Relaxed point defects in C6B5N5 (Cc)

Each is one defect in a periodic cell, named by the atoms that it adds and removes. Nearby atoms may have rearranged, and its site needn't be the most stable one. Unless it was free, the lattice is the bulk crystal's, which may come from another functional.

N in place of one B atom (B59C72N61, charge +2), loosely relaxed in r2SCAN+rVV10:
192
Lattice="4.0043 0 7.8967 -8.7469 0 4.0975 2.0021 -19.8864 3.9484" pbc="T T T"
C -0.554 -3.054 1.325
C -0.579 -0.6 1.31
C -0.738 -6.735 2.048
C -0.792 -4.29 2.001
C -0.833 -1.83 1.98
C -1.32 -4.272 3.333
C -1.362 -1.824 3.315
C -1.256 -6.713 3.357
N -1.222 -11.75 3.474
N -1.238 -9.252 3.47
N -4.867 -4.394 3.49
N -4.917 -1.887 3.475
C 1.964 -18.033 3.927
C -1.547 -5.499 4.003
C -1.608 -3.051 3.991
B 2.012 -3.143 4.047
C -1.634 -0.605 3.976
B 1.982 -0.636 4.039
B -1.507 -13.009 4.129
B -1.492 -10.506 4.135
B -1.515 -8.001 4.105
B -5.155 -3.139 4.146
B -5.187 -0.634 4.137
B -5.103 -5.641 4.163
C 1.435 -18.036 5.259
C 1.476 -15.577 5.271
C 1.519 -13.112 5.318
C -2.077 -5.512 5.345
C -2.134 -3.057 5.322
C -2.161 -0.605 5.308
N -2.128 -18.011 5.427
N -2.086 -15.504 5.445
N 1.539 -10.707 5.405
N 1.562 -8.184 5.399
N 1.534 -5.66 5.395
N 1.481 -3.146 5.382
N 1.451 -0.635 5.373
N -2.028 -12.995 5.467
N -5.603 -10.629 5.486
N -2.018 -10.482 5.47
N -5.597 -8.148 5.5
N -2.048 -7.964 5.452
N -5.632 -5.647 5.498
N -5.685 -3.141 5.481
N -5.716 -0.634 5.473
C 1.159 -19.263 5.925
C 1.188 -16.812 5.93
C 1.237 -14.367 5.951
N 1.274 -11.944 6.002
C -2.317 -6.734 6.047
C -2.371 -4.291 6.001
B 1.202 -1.889 6.039
C -2.413 -1.834 5.979
B -2.396 -19.267 6.087
B -2.371 -16.761 6.099
B -2.325 -14.257 6.119
B -5.876 -11.875 6.119
B -2.289 -11.747 6.131
B 1.29 -9.416 6.072
B -2.299 -9.235 6.136
B 1.295 -6.906 6.062
B 1.248 -4.398 6.051
B -5.966 -1.887 6.14
B -5.859 -9.388 6.161
B -5.868 -6.891 6.166
B -5.92 -4.391 6.154
C 0.631 -19.262 7.256
C 0.662 -16.815 7.255
C 0.711 -14.374 7.27
N 0.765 -11.928 7.31
C -2.898 -4.27 7.333
C -2.941 -1.821 7.315
N -2.927 -19.266 7.422
C -6.502 -16.798 7.365
N -2.897 -16.759 7.435
C -6.456 -14.335 7.4
N 0.77 -9.406 7.389
N 0.768 -6.903 7.395
C -2.836 -6.712 7.357
N 0.719 -4.395 7.386
N 0.67 -1.887 7.373
N -2.848 -14.254 7.455
N -6.413 -11.909 7.464
N -2.814 -11.75 7.467
N -6.397 -9.424 7.508
N -2.825 -9.252 7.466
N -6.399 -6.912 7.504
N -6.449 -4.399 7.489
N -6.496 -1.89 7.475
C 0.379 -18.042 7.921
C 0.42 -15.594 7.936
C 0.484 -13.157 7.95
C 3.977 -3.051 7.891
C 3.953 -0.6 7.876
B 3.994 -18.016 7.993
C -6.742 -15.577 8.04
B 4.037 -15.512 8.011
B 0.509 -10.643 8.03
C -3.128 -5.499 8.003
C -3.187 -3.05 7.992
B 0.431 -3.139 8.043
C -3.213 -0.602 7.976
B 0.399 -0.634 8.036
B -3.176 -18.015 8.091
B -3.133 -15.511 8.11
C -6.694 -13.119 8.082
B -3.086 -13.009 8.127
B -6.664 -10.673 8.148
B -3.079 -10.507 8.13
B 0.511 -8.138 8.061
B -3.098 -8.002 8.103
B 0.483 -5.641 8.056
B -6.656 -8.157 8.163
B -6.684 -5.649 8.158
C 3.505 -5.512 9.243
C -0.149 -18.042 9.257
N 3.461 -18.012 9.327
C -0.106 -15.599 9.265
N 3.504 -15.504 9.346
C -0.033 -13.153 9.258
N 3.534 -7.966 9.349
C -3.66 -5.511 9.344
C -3.714 -3.054 9.322
C -3.74 -0.602 9.311
N -3.705 -18.013 9.427
N -3.66 -15.505 9.446
N 3.554 -12.995 9.365
N -0.01 -10.645 9.359
N 3.561 -10.483 9.366
N -0.009 -8.143 9.393
N -3.633 -7.965 9.448
N -0.045 -5.641 9.391
N -0.1 -3.139 9.377
N -0.132 -0.633 9.371
N -3.614 -12.996 9.463
N -3.609 -10.483 9.463
C -0.422 -19.268 9.924
C -0.396 -16.821 9.929
C -0.327 -14.372 9.916
B 3.193 -19.268 9.987
B 3.219 -16.762 9.999
B 3.267 -14.256 10.019
B -0.294 -11.88 10.019
B 3.301 -11.747 10.03
B -0.269 -9.386 10.045
B 3.287 -9.236 10.034
C -3.9 -6.734 10.044
C -3.953 -4.289 9.999
B -0.381 -1.886 10.037
C -3.994 -1.831 9.982
B -3.973 -19.268 10.087
B -3.944 -16.762 10.1
B -3.895 -14.257 10.12
B -3.867 -11.748 10.128
B -3.879 -9.235 10.132
B -0.281 -6.885 10.062
B -0.334 -4.387 10.051
C -0.948 -19.261 11.256
N 2.66 -19.266 11.321
C -0.92 -16.809 11.262
N 2.687 -16.759 11.334
C -0.858 -14.351 11.264
C -4.481 -4.272 11.33
C -4.524 -1.823 11.316
N -4.503 -19.267 11.422
N -4.474 -16.76 11.435
N 2.736 -14.253 11.354
N -0.826 -11.912 11.361
N -0.799 -9.408 11.38
N -0.809 -6.898 11.397
C -4.418 -6.713 11.352
N -4.43 -14.254 11.453
N -4.401 -11.75 11.462
N -4.406 -9.252 11.463
C -1.199 -18.036 11.922
C -1.156 -15.575 11.931
B 2.408 -18.015 11.99
B 2.447 -15.511 12.007
C -1.099 -13.143 11.964
B -1.074 -10.648 12.049
C -4.71 -5.499 12
B -4.663 -13.009 12.127
B -4.656 -10.507 12.129
B -1.064 -8.146 12.056
B -4.677 -8.002 12.101
C -1.727 -18.035 13.26
C -1.685 -15.587 13.269
C -1.617 -13.16 13.277
C -2 -19.265 13.924
C -1.97 -16.814 13.926
C -1.913 -14.364 13.938
C -2.528 -19.256 15.256

N in place of one B atom (B59C72N61, charge +1, atomic moments summing to 0.6 μB), loosely relaxed in r2SCAN+rVV10:
192
Lattice="4.0043 0 7.8967 -8.7469 0 4.0975 2.0021 -19.8864 3.9484" pbc="T T T"
C -0.555 -3.054 1.32
C -0.581 -0.604 1.31
C -0.739 -6.731 2.041
C -0.794 -4.29 1.997
C -0.834 -1.831 1.978
C -1.321 -4.274 3.329
C -1.365 -1.826 3.316
C -1.258 -6.712 3.351
N -1.222 -11.751 3.47
N -1.241 -9.253 3.464
N -4.863 -4.394 3.492
N -4.913 -1.888 3.476
C 1.959 -18.034 3.927
C 1.997 -15.576 3.946
C -1.549 -5.498 3.996
B 2.015 -3.141 4.049
C -1.61 -3.049 3.988
C -1.636 -0.606 3.976
B 1.985 -0.636 4.04
B -1.505 -13.01 4.126
B -1.494 -10.506 4.13
B -1.518 -8 4.1
B -5.151 -3.139 4.147
B -5.183 -0.635 4.138
B -5.099 -5.643 4.163
C 1.429 -18.035 5.264
C 1.47 -15.577 5.275
C 1.516 -13.12 5.313
C -2.081 -5.514 5.341
C -2.136 -3.054 5.319
C -2.163 -0.605 5.307
N -2.124 -18.013 5.427
N -2.083 -15.505 5.444
N 1.54 -10.695 5.408
N 1.566 -8.176 5.402
N -2.051 -7.966 5.445
N 1.537 -5.655 5.399
N 1.486 -3.145 5.383
N 1.455 -0.636 5.375
N -2.025 -12.997 5.465
N -5.605 -10.63 5.491
N -2.019 -10.483 5.466
N -5.597 -8.148 5.507
N -5.628 -5.644 5.498
N -5.681 -3.14 5.483
N -5.712 -0.634 5.474
C 1.157 -19.262 5.925
C 1.182 -16.813 5.935
C 1.234 -14.362 5.947
N 1.268 -11.941 6.001
C -2.32 -6.73 6.04
C -2.374 -4.29 5.996
B 1.205 -1.889 6.042
C -2.415 -1.831 5.976
B -2.392 -19.267 6.088
B -2.367 -16.762 6.098
B -2.321 -14.258 6.117
B -5.881 -11.877 6.125
B -2.288 -11.748 6.127
B 1.294 -9.412 6.072
B -2.3 -9.233 6.129
B 1.299 -6.902 6.068
B 1.25 -4.395 6.056
B -5.962 -1.886 6.141
B -5.861 -9.389 6.168
B -5.865 -6.889 6.168
B -5.916 -4.39 6.155
C 0.629 -19.261 7.257
C 0.656 -16.814 7.262
C 0.709 -14.368 7.277
N 0.761 -11.923 7.319
C -2.901 -4.272 7.327
C -2.945 -1.823 7.315
N -2.922 -19.267 7.423
C -6.51 -16.803 7.368
N -2.894 -16.761 7.434
C -6.462 -14.343 7.4
N 0.773 -9.407 7.391
N 0.772 -6.903 7.401
C -2.838 -6.711 7.351
N 0.722 -4.396 7.391
N 0.673 -1.889 7.376
N -2.845 -14.256 7.453
N -6.417 -11.909 7.47
N -2.812 -11.751 7.464
N -6.397 -9.419 7.514
N -2.824 -9.253 7.461
N -6.394 -6.905 7.505
N -6.445 -4.397 7.491
N -6.492 -1.889 7.476
C 0.377 -18.04 7.922
C 0.416 -15.586 7.937
C 3.977 -3.046 7.886
C 3.95 -0.602 7.876
B 3.997 -18.016 7.994
B 4.04 -15.512 8.01
C 0.478 -13.153 7.951
B 0.508 -10.647 8.031
C -3.128 -5.497 7.995
B 0.434 -3.14 8.047
C -3.189 -3.047 7.987
C -3.217 -0.603 7.975
B 0.403 -0.635 8.037
B -3.172 -18.016 8.091
B -3.13 -15.512 8.108
C -6.699 -13.124 8.086
B -3.082 -13.01 8.125
B -3.077 -10.507 8.126
B 0.514 -8.141 8.064
B -3.098 -8 8.099
B 0.486 -5.642 8.062
B -6.666 -10.672 8.155
B -6.653 -8.15 8.166
B -6.681 -5.645 8.162
C 3.504 -5.513 9.24
C -0.154 -18.042 9.261
N 3.464 -18.013 9.328
C -0.109 -15.598 9.268
N 3.508 -15.505 9.345
C -0.036 -13.155 9.262
N 3.534 -7.967 9.343
C -3.661 -5.514 9.34
C -3.716 -3.054 9.318
C -3.743 -0.6 9.308
N -3.701 -18.014 9.427
N -3.656 -15.507 9.445
N 3.557 -12.997 9.362
N -0.012 -10.646 9.363
N 3.562 -10.484 9.362
N -0.008 -8.145 9.397
N -3.632 -7.966 9.443
N -0.042 -5.646 9.396
N -0.096 -3.141 9.382
N -0.128 -0.633 9.371
N -3.611 -12.997 9.461
N -3.607 -10.484 9.46
C -0.425 -19.265 9.924
C -0.399 -16.821 9.932
C -0.332 -14.372 9.921
B 3.196 -19.269 9.987
B 3.222 -16.763 9.999
B 3.269 -14.257 10.017
B -0.298 -11.882 10.022
B 3.303 -11.748 10.027
B -0.268 -9.39 10.047
B 3.287 -9.234 10.028
C -3.9 -6.73 10.038
C -3.954 -4.29 9.994
B -0.377 -1.886 10.039
C -3.995 -1.829 9.973
B -3.97 -19.268 10.087
B -3.941 -16.763 10.099
B -3.892 -14.258 10.118
B -3.864 -11.749 10.126
B -3.877 -9.234 10.128
B -0.28 -6.888 10.068
B -0.33 -4.39 10.053
C -0.952 -19.259 11.256
N 2.664 -19.267 11.322
C -0.925 -16.809 11.263
N 2.69 -16.76 11.333
C -0.866 -14.354 11.269
C -4.419 -6.712 11.348
C -4.482 -4.272 11.325
C -4.525 -1.823 11.312
N -4.499 -19.268 11.423
N -4.471 -16.761 11.434
N 2.737 -14.255 11.352
N -0.83 -11.913 11.365
N -0.799 -9.41 11.383
N -0.808 -6.903 11.403
N -4.426 -14.256 11.451
N -4.397 -11.752 11.46
N -4.404 -9.253 11.46
C -1.204 -18.035 11.922
C -1.162 -15.575 11.937
B 2.411 -18.016 11.989
B 2.449 -15.512 12.005
C -1.103 -13.146 11.968
C -4.71 -5.497 11.992
B -4.659 -13.01 12.125
B -1.076 -10.65 12.054
B -4.654 -10.507 12.126
B -1.064 -8.151 12.063
B -4.677 -8 12.097
C -1.733 -18.036 13.261
C -1.691 -15.59 13.274
C -1.622 -13.159 13.28
C -2.005 -19.261 13.924
C -1.979 -16.817 13.932
C -1.919 -14.364 13.939
C -2.532 -19.257 15.256

N in place of one C atom (B60C71N61, charge -1), loosely relaxed in r2SCAN+rVV10:
192
Lattice="4.0043 0 7.8967 -8.7469 0 4.0975 2.0021 -19.8864 3.9484" pbc="T T T"
C -0.568 -3.064 1.308
C -0.6 -0.61 1.304
C -0.741 -6.737 2.024
C -0.802 -4.293 1.981
C -0.852 -1.835 1.971
C -1.26 -6.723 3.332
C -1.33 -4.283 3.314
C -1.379 -1.834 3.303
N -1.23 -9.26 3.449
N -1.196 -11.756 3.464
N -4.858 -4.388 3.497
N -4.908 -1.884 3.478
C 1.939 -18.042 3.928
C 1.988 -15.586 3.955
C -1.557 -5.506 3.983
C -1.622 -3.056 3.974
C -1.652 -0.603 3.965
B 1.984 -0.63 4.037
B -1.467 -13.012 4.128
B -1.473 -10.51 4.119
B -1.513 -8.003 4.08
B 2.018 -3.133 4.052
B -5.181 -0.631 4.136
B -5.091 -5.635 4.174
B -5.146 -3.134 4.151
C 1.414 -18.048 5.257
C 1.464 -15.61 5.289
C 1.548 -13.171 5.299
C -2.087 -5.524 5.322
C -2.149 -3.067 5.306
C -2.18 -0.615 5.301
N -2.113 -18.012 5.424
N -2.058 -15.507 5.443
N 1.58 -10.627 5.423
N 1.589 -8.136 5.422
N -2.046 -7.975 5.427
N 1.548 -5.635 5.407
N 1.487 -3.134 5.386
N 1.455 -0.629 5.372
N -2 -13 5.46
N -5.598 -10.635 5.527
N -2.005 -10.49 5.452
N -5.584 -8.139 5.522
N -5.62 -5.637 5.509
N -5.678 -3.134 5.485
N -5.713 -0.63 5.47
C 1.139 -19.267 5.921
C 1.173 -16.819 5.936
C 1.247 -14.364 5.951
C -2.321 -6.737 6.024
C -2.383 -4.294 5.979
B 1.207 -1.88 6.042
C -2.433 -1.836 5.968
B -2.386 -19.265 6.085
B -2.351 -16.762 6.096
B -2.291 -14.258 6.116
B 1.299 -11.881 6.053
B -2.262 -11.752 6.12
B 1.326 -9.378 6.086
B -2.287 -9.239 6.115
B 1.316 -6.879 6.081
B 1.256 -4.382 6.061
B -5.96 -1.881 6.14
B -5.877 -11.891 6.161
B -5.845 -9.382 6.186
B -5.852 -6.882 6.183
B -5.91 -4.383 6.161
C 0.611 -19.269 7.255
C 0.643 -16.815 7.275
C 0.713 -14.35 7.297
C -2.838 -6.724 7.333
C -2.91 -4.283 7.314
C -2.961 -1.835 7.302
N -2.92 -19.265 7.418
C -6.523 -16.816 7.364
N -2.885 -16.76 7.429
C -6.459 -14.367 7.396
N -2.822 -14.258 7.449
N 0.765 -11.914 7.39
N 0.792 -9.401 7.417
N -2.811 -9.262 7.446
N 0.785 -6.892 7.415
N 0.727 -4.389 7.396
N 0.677 -1.883 7.376
N -6.408 -11.92 7.504
N -2.79 -11.756 7.456
N -6.371 -9.41 7.521
N -6.38 -6.895 7.518
N -6.44 -4.386 7.495
N -6.491 -1.882 7.474
C 0.359 -18.033 7.927
C 0.413 -15.579 7.95
C 3.964 -3.054 7.874
C 3.93 -0.609 7.867
B 4.002 -18.013 7.989
B 4.059 -15.512 8.007
C 0.479 -13.145 8.003
C -3.135 -5.506 7.982
C -3.203 -3.057 7.975
B 0.439 -3.134 8.049
C -3.235 -0.607 7.962
B 0.406 -0.631 8.035
B -3.168 -18.014 8.086
B -3.116 -15.512 8.103
N -6.696 -13.177 8.102
B -3.06 -13.013 8.118
B 0.516 -10.65 8.081
B -3.058 -10.512 8.115
B 0.527 -8.138 8.081
B -3.091 -8.005 8.08
B 0.495 -5.636 8.072
B -6.648 -10.659 8.191
B -6.633 -8.143 8.185
B -6.67 -5.635 8.171
C 3.499 -5.523 9.222
C -0.171 -18.047 9.262
N 3.472 -18.011 9.323
C -0.119 -15.594 9.284
N 3.529 -15.506 9.342
C -0.04 -13.162 9.307
N 3.539 -7.977 9.326
C -3.665 -5.525 9.323
C -3.73 -3.066 9.307
C -3.761 -0.611 9.297
N -3.7 -18.011 9.42
N -3.647 -15.507 9.437
N 3.595 -13.001 9.362
N -0.013 -10.624 9.413
N 3.581 -10.491 9.352
N -0.001 -8.136 9.415
N -3.625 -7.977 9.426
N -0.035 -5.637 9.406
N -0.092 -3.134 9.383
N -0.124 -0.631 9.37
N -3.595 -13.001 9.452
N -3.586 -10.491 9.45
C -0.443 -19.272 9.919
C -0.413 -16.819 9.932
B 3.199 -19.263 9.984
B 3.236 -16.761 9.996
C -0.346 -14.37 9.961
B 3.303 -14.258 10.017
B 3.332 -11.752 10.023
B 3.299 -9.24 10.014
C -3.9 -6.739 10.023
C -3.963 -4.296 9.979
B -0.372 -1.882 10.04
C -4.012 -1.835 9.964
B -3.97 -19.264 10.082
B -3.935 -16.762 10.093
B -3.873 -14.259 10.114
B -0.295 -11.876 10.055
B -3.843 -11.752 10.118
B -0.268 -9.376 10.082
B -3.865 -9.24 10.115
B -0.271 -6.881 10.08
B -0.325 -4.383 10.059
C -0.973 -19.268 11.252
N 2.667 -19.264 11.318
C -0.941 -16.814 11.265
N 2.708 -16.76 11.331
C -0.877 -14.359 11.298
C -4.419 -6.724 11.331
C -4.49 -4.282 11.313
C -4.54 -1.834 11.297
N -4.502 -19.265 11.416
N -4.462 -16.76 11.429
N 2.783 -14.258 11.356
N -0.828 -11.905 11.393
N -0.799 -9.402 11.417
N -4.389 -9.262 11.446
N -0.8 -6.892 11.415
N -4.394 -14.258 11.451
N -4.363 -11.756 11.457
C -1.226 -18.037 11.921
B 2.423 -18.013 11.987
C -1.177 -15.583 11.953
B 2.48 -15.512 12.007
C -1.111 -13.142 12.005
C -4.716 -5.506 11.98
B -4.628 -13.013 12.123
B -1.073 -10.652 12.084
B -4.633 -10.512 12.116
B -1.057 -8.139 12.08
B -4.671 -8.005 12.079
C -1.753 -18.05 13.252
C -1.707 -15.602 13.29
C -1.621 -13.164 13.301
C -2.026 -19.269 13.916
C -1.996 -16.827 13.932
C -1.931 -14.372 13.967
C -2.553 -19.273 15.25

N in place of one C atom (B120C143N121, charge +1), loosely relaxed in r2SCAN+rVV10:
384
Lattice="-10.3278 0 8.0956 11.1703 0 7.7973 0.4213 19.8864 7.9464" pbc="T T T"
C -0.576 1.844 1.314
C -0.85 0.617 1.976
C -0.823 3.066 1.989
C -1.376 0.618 3.305
C -1.348 3.068 3.313
C -1.287 5.531 3.323
N 2.244 0.623 3.372
N 2.27 3.128 3.382
C -1.631 1.84 3.975
B 1.994 1.873 4.041
C -1.584 4.297 3.983
C -1.53 6.736 4.034
B 2.033 4.375 4.056
C 5.007 1.836 5.208
C 5.052 4.283 5.219
C -2.158 1.837 5.307
C -2.111 4.284 5.314
C -2.044 6.718 5.335
N 1.462 1.876 5.374
N 1.505 4.381 5.39
N 1.556 6.888 5.407
N -2.023 9.25 5.441
N 1.559 9.399 5.404
N -5.702 1.876 5.474
C 4.734 0.613 5.873
C 4.762 3.058 5.881
C 4.822 5.506 5.89
C -2.431 0.612 5.971
B 1.194 0.623 6.037
C -2.403 3.059 5.978
B 1.222 3.126 6.048
C -2.341 5.504 5.988
C 1.262 13.15 5.988
B -5.972 0.623 6.135
B -5.942 3.126 6.146
B 1.272 5.63 6.066
B -2.303 8.005 6.086
B 1.302 8.137 6.073
B 1.287 10.649 6.072
C 4.208 0.619 7.204
C 4.237 3.066 7.211
C 4.293 5.524 7.232
C -2.957 0.615 7.3
N 7.831 0.625 7.271
C -2.928 3.065 7.306
N 7.862 3.129 7.283
C -2.872 5.523 7.326
N 4.326 7.971 7.332
C 0.745 13.17 7.296
C 0.68 15.607 7.275
N 0.663 0.623 7.371
N 0.692 3.128 7.381
N 0.743 5.631 7.399
N -2.838 7.971 7.426
N 0.775 8.133 7.407
N -2.807 10.483 7.446
N 4.356 10.485 7.353
N 0.763 10.629 7.403
N -6.503 0.623 7.469
N -6.473 3.127 7.48
N -6.424 5.63 7.498
C 3.955 1.844 7.874
B 7.579 1.875 7.939
C 3.998 4.299 7.89
C 4.053 6.739 7.933
C 0.451 14.382 7.945
C 0.39 16.832 7.935
C 0.362 19.279 7.925
C -3.211 1.84 7.969
B 0.413 1.874 8.039
C -3.167 4.297 7.984
B 7.622 4.376 7.956
C -3.113 6.739 8.029
B 4.079 9.238 8.019
B 4.097 11.747 8.022
B 0.487 11.88 8.042
B -6.752 1.873 8.138
B 0.457 4.377 8.055
B 0.506 6.877 8.071
B -3.085 9.238 8.115
B 0.511 9.377 8.071
B -3.066 11.747 8.116
B -6.708 4.375 8.154
B -6.664 6.876 8.166
C 10.641 4.297 9.124
C 3.426 1.839 9.21
C 3.472 4.285 9.22
C 3.537 6.719 9.242
C -3.739 1.835 9.303
N 7.049 1.878 9.273
C -3.695 4.281 9.313
N 7.096 4.382 9.291
C -3.631 6.718 9.335
N 7.154 6.887 9.31
N 7.148 9.398 9.304
N 3.54 14.25 9.349
C -0.079 14.367 9.286
C -0.136 16.826 9.264
N 3.487 16.753 9.331
C -0.164 19.276 9.254
N -0.118 1.876 9.373
N -0.072 4.381 9.39
N -0.021 6.888 9.406
N -3.61 9.258 9.445
N 3.556 9.255 9.352
N -0.019 9.4 9.404
N 3.57 11.748 9.358
N -0.047 11.917 9.385
N -3.624 14.253 9.446
N -7.284 1.875 9.472
N -7.244 4.38 9.487
N -7.207 6.887 9.498
N -3.594 11.752 9.451
C 10.41 5.514 9.79
C 3.154 0.615 9.872
B 6.778 0.624 9.934
C 3.181 3.062 9.882
B 6.806 3.127 9.945
C 3.242 5.508 9.892
C 6.845 13.148 9.886
C -0.375 15.592 9.944
C -0.419 18.049 9.925
C -4.012 0.612 9.968
B -0.387 0.622 10.034
C -3.985 3.057 9.977
B -0.358 3.127 10.045
C -3.925 5.504 9.985
B 6.857 5.629 9.965
B 3.278 8.006 9.99
B 6.886 8.137 9.971
B 3.304 10.506 10.021
B 6.869 10.647 9.97
B 3.302 13.006 10.02
C -0.319 13.15 9.986
B 3.253 15.503 10.005
B 3.207 18.005 9.989
B -7.552 0.622 10.134
B -7.524 3.125 10.144
B -0.309 5.63 10.062
B -3.888 8.008 10.082
B -0.28 8.137 10.069
B -3.861 10.51 10.115
B -0.294 10.649 10.069
B -3.863 13.008 10.117
B -3.913 15.506 10.102
B -7.48 5.628 10.16
B -7.452 8.137 10.166
C 2.628 0.622 11.203
C 2.656 3.07 11.214
C 2.712 5.527 11.234
N 9.921 7.957 11.211
N 9.945 10.477 11.246
C 6.33 13.168 11.194
C 6.264 15.605 11.172
C -4.538 0.616 11.298
N 6.249 0.624 11.268
C -4.511 3.064 11.306
N 6.278 3.129 11.28
C -4.456 5.523 11.325
N 6.332 5.631 11.3
N 2.744 7.97 11.337
N 6.362 8.133 11.307
N 6.348 10.628 11.302
C -0.836 13.17 11.293
N 2.724 15.5 11.34
C -0.901 15.606 11.273
N 2.676 18.005 11.323
C -0.947 18.054 11.259
N -0.917 0.623 11.369
N -0.887 3.128 11.38
N -0.837 5.631 11.397
N -4.424 7.972 11.425
N -0.806 8.133 11.405
N -4.391 10.487 11.448
N 2.774 10.481 11.357
N -0.818 10.629 11.401
N 2.775 12.993 11.357
N -4.442 15.502 11.437
N -4.49 18.006 11.421
N -8.019 5.63 11.49
N -7.987 8.132 11.499
N -7.988 10.629 11.5
N -4.39 12.996 11.453
C 6.035 14.381 11.844
C 5.974 16.83 11.833
C 5.946 19.276 11.82
C 2.375 1.846 11.874
B 5.998 1.875 11.937
C 2.417 4.302 11.894
C 2.472 6.739 11.935
B 9.671 9.233 11.909
B 9.685 11.745 11.916
B 6.071 11.879 11.941
C -1.13 14.382 11.944
C -1.192 16.83 11.932
C -1.22 19.276 11.921
C -4.792 1.841 11.968
B -1.168 1.874 12.036
C -4.75 4.297 11.984
B 6.042 4.377 11.954
C -4.696 6.739 12.026
B 6.091 6.877 11.971
B 2.498 9.235 12.024
B 6.095 9.377 11.97
B 2.517 11.746 12.02
B -1.095 11.88 12.039
B 2.489 14.251 12.013
B 2.437 16.753 11.995
B 2.406 19.257 11.984
B -1.124 4.377 12.052
B -1.077 6.877 12.066
B -4.668 9.239 12.113
B -1.072 9.377 12.066
B -4.649 11.75 12.116
B -8.26 11.881 12.14
B -4.677 14.253 12.111
B -4.73 16.755 12.093
B -4.76 19.258 12.082
B -8.247 6.876 12.167
B -8.24 9.377 12.167
C 5.42 19.272 13.15
C 1.848 1.842 13.21
C 1.891 4.289 13.226
C 1.955 6.72 13.247
N 9.159 11.747 13.25
N 9.126 14.25 13.245
C 5.505 14.364 13.184
C 5.448 16.823 13.162
N 9.073 16.753 13.229
C -1.746 19.272 13.25
N 5.514 4.381 13.289
C -5.212 6.719 13.335
N 5.565 6.888 13.306
N 5.566 9.399 13.303
N 5.538 11.915 13.284
N 1.96 14.25 13.348
C -1.661 14.364 13.284
C -1.717 16.823 13.261
N 1.906 16.753 13.329
N 1.875 19.257 13.318
N -1.696 1.877 13.372
N -1.65 4.381 13.389
N -1.601 6.888 13.404
N -5.192 9.257 13.444
N 1.973 9.25 13.36
N -1.6 9.399 13.402
N 1.991 11.747 13.357
N -1.628 11.915 13.383
N -5.206 14.252 13.445
C -8.827 14.367 13.384
N -5.26 16.754 13.427
N -5.291 19.258 13.416
N -5.176 11.752 13.453
N -8.795 11.916 13.482
C 5.21 15.59 13.841
C 5.166 18.048 13.821
C 1.576 0.616 13.872
C 1.604 3.064 13.883
C 1.661 5.514 13.898
B 8.894 10.505 13.911
B 8.889 13.005 13.916
C 5.265 13.149 13.885
B 8.838 15.504 13.902
C -1.956 15.589 13.941
C -2 18.046 13.921
B 8.792 18.006 13.886
B -1.968 0.623 14.032
B -1.939 3.126 14.042
B 5.278 5.63 13.962
B 1.699 8 13.992
B 5.306 8.137 13.969
B 1.726 10.507 14.019
B 5.291 10.649 13.969
B 1.723 13.006 14.019
C -1.901 13.149 13.984
B 1.672 15.504 14.003
C -9.122 15.593 14.042
B 1.626 18.006 13.987
B -1.89 5.63 14.058
B -5.47 8.007 14.083
B -1.864 8.137 14.064
B -5.442 10.509 14.114
B -1.878 10.648 14.066
B -5.444 13.008 14.117
B -5.494 15.505 14.101
B -5.54 18.006 14.085
C 1.048 0.621 15.203
C 1.078 3.071 15.215
C 1.129 5.53 15.246
C 4.749 13.17 15.193
N 8.31 15.501 15.236
C 4.683 15.607 15.171
N 8.262 18.006 15.22
C 4.638 18.054 15.156
N 4.774 8.133 15.303
N 4.766 10.629 15.3
N 8.362 12.995 15.25
C -2.418 13.168 15.292
N 1.142 15.499 15.338
C -2.483 15.605 15.27
N 1.095 18.004 15.321
C -2.528 18.051 15.255
N -2.407 5.631 15.399
N 1.158 7.955 15.354
N -2.382 8.131 15.405
N 1.196 10.476 15.355
N -2.4 10.627 15.399
N 1.195 12.991 15.355
N -6.024 15.5 15.436
N -6.072 18.005 15.419
C -9.693 18.056 15.358
N -5.972 12.994 15.453
C 4.454 14.383 15.842
C 4.393 16.832 15.831
C 4.366 19.277 15.819
C 0.795 1.844 15.875
C 0.839 4.296 15.891
C 0.89 6.737 15.941
B 4.492 11.882 15.94
B 8.074 14.253 15.909
C -2.712 14.381 15.941
C -2.773 16.829 15.93
B 8.022 16.755 15.892
C -2.801 19.274 15.917
B 7.991 19.258 15.882
B 0.921 9.239 16.019
B 4.514 9.378 15.966
B 0.939 11.746 16.016
B -2.678 11.879 16.037
B 0.908 14.251 16.011
B 0.855 16.753 15.993
B 0.825 19.257 15.982
B -2.661 6.876 16.065
B -2.655 9.376 16.065
B -6.259 14.252 16.11
B -6.311 16.753 16.092
B -6.341 19.256 16.081
C 3.84 19.274 17.149
N 0.377 6.723 17.238
C 3.924 14.366 17.183
C 3.868 16.825 17.161
N 7.492 16.755 17.226
C -3.327 19.27 17.247
N 7.461 19.259 17.216
N 0.395 9.23 17.346
N 3.978 9.399 17.299
N 0.412 11.738 17.35
N 3.956 11.917 17.282
N 0.379 14.245 17.345
C -3.242 14.363 17.281
C -3.299 16.821 17.259
N 0.325 16.75 17.327
N 0.294 19.257 17.316
N -3.21 11.913 17.381
N -6.872 19.257 17.415
C 3.629 15.593 17.84
C 3.586 18.05 17.821
C 3.684 13.151 17.884
C -3.537 15.589 17.939
C -3.581 18.045 17.919
B 7.211 18.007 17.884
B 0.123 7.985 17.972
B 0.146 10.499 18.014
B 3.709 10.65 17.967
B 0.142 13 18.016
B 0.091 15.501 18
B 0.045 18.004 17.984
C 3.168 13.171 19.191
C 3.103 15.608 19.17
C 3.058 18.056 19.157
N -0.386 12.99 19.349
N -0.438 15.498 19.334
N -0.486 18.004 19.318
C -4.109 18.052 19.254
C 2.874 14.384 19.841
C 2.813 16.833 19.83
C 2.786 19.28 19.818
B -0.673 14.25 20.007
B -0.726 16.753 19.99
B -0.756 19.257 19.979
C 2.26 19.276 21.15
C 2.287 16.826 21.16
N -1.285 19.258 21.314
C 2.005 18.05 21.821
